Relaxed structures from a DFT study of the aqueous cleavage of the W-O bond of WO2(OH)-OWO2OH (a cluster model of WO3) by F⁻; 3 further explicit waters

They can include metastable forms and fragments. Learned potentials proposed many of the starting structures.

The reactants' complex (1 F, 8 H, 10 O and 2 W atoms, charge -1, singlet), relaxed in B3LYP-D4 in a continuum of water:
21
pbc="F F F"
O 2.414 -1.525 -0.422
W 2.453 0.203 -0.047
O 4.126 0.713 0.077
O 1.682 1.088 -1.366
O 1.552 0.546 1.606
W -0.172 0.656 2.383
O -0.957 2.196 1.943
O -1.178 -0.687 1.828
O -0.039 0.573 4.122
F -2.037 2.895 -0.097
O -1.004 1.009 -1.825
O 0.243 -2.78 -1.408
O -1.602 -1.167 -0.695
H -0.024 1.075 -1.699
H -1.377 -0.265 -1.177
H -1.384 1.732 -1.281
H 1.075 -2.37 -1.05
H 0.176 -3.649 -0.982
H -0.88 -1.849 -0.976
H -1.474 -0.996 0.295
H -1.593 2.604 0.771

The products' complex (1 F, 8 H, 10 O and 2 W atoms, charge -1, singlet), relaxed in B3LYP-D4 in a continuum of water:
21
pbc="F F F"
O 0.881 1.51 1.56
W 0.104 0.184 2.434
O -0.102 0.649 4.112
O 1.181 -1.373 2.384
O -1.49 -0.132 1.699
W 0.354 -1.755 -1.363
O 1.353 -2.451 -0.11
O 0.054 -2.966 -2.557
O -1.32 -1.807 -0.474
F 1.859 -0.882 -2.236
O -2.372 1.201 -0.497
O 1.389 2.129 -1.013
O -0.255 0.25 -1.692
H 1.32 -1.8 1.497
H -1.444 -1.247 0.336
H -2.154 0.845 0.398
H -2.298 2.165 -0.419
H 1.278 1.953 -0.042
H 2.325 1.961 -1.201
H 0.446 0.971 -1.547
H -1.109 0.597 -1.27

An intermediate (1 F, 8 H, 10 O and 2 W atoms, charge -1, singlet), relaxed in B3LYP-D4 in a continuum of water:
21
pbc="F F F"
O -0.792 1.578 -2.303
W -0.395 2.212 -0.696
O 1.365 2.341 -0.542
O -1.101 3.813 -0.526
O -1.08 1.063 0.632
W -1.119 -0.633 1.55
O -2.295 -0.258 2.746
O -2.278 -1.322 0.19
O 0.467 -0.155 2.472
F -0.84 -2.462 2.136
O 2.522 0.27 0.776
O 0.462 -1.322 0.008
O -0.169 -1.071 -2.574
H 3.489 0.249 0.822
H 1.333 0.002 2.017
H 2.263 1.087 0.282
H -0.444 -0.121 -2.575
H 0.234 -1.265 -0.962
H 1.337 -0.886 0.121
H -0.951 -1.568 -2.861
H -2.009 -1.551 -0.714

An intermediate (1 F, 8 H, 10 O and 2 W atoms, charge -1, singlet), relaxed in B3LYP-D4 in a continuum of water:
21
pbc="F F F"
O 2.768 2.143 1.019
W 1.145 1.828 0.437
O -0.007 2.546 1.568
O 0.933 2.543 -1.166
O 0.817 -0.059 0.249
W -0.447 -1.294 -1.33
O -0.75 -2.409 -0.025
O -1.179 -2.049 -2.709
O -1.721 0.058 -0.985
F 1.387 -1.852 -1.678
O 1.042 -1.867 2.093
O -2.321 1.009 1.42
O 0.356 0.369 -2.701
H -2.26 0.318 2.097
H -1.919 0.39 -0.06
H 0.324 -2.348 1.633
H 1.163 0.13 -3.186
H 0.668 -1.606 2.949
H -1.549 1.598 1.59
H 0.998 -0.676 1.034
H 0.555 1.229 -2.248

A reactant or product on its own (1 F, 1 H, 3 O and 1 W atoms, singlet), relaxed in B3LYP-D4 in a continuum of water:
6
pbc="F F F"
O 0.759 0.196 -1.802
W 0.26 -0.248 -0.216
O -0.9 -1.505 -0.38
O -0.533 1.263 0.547
F 1.741 -0.903 0.743
H -1.328 1.197 1.108
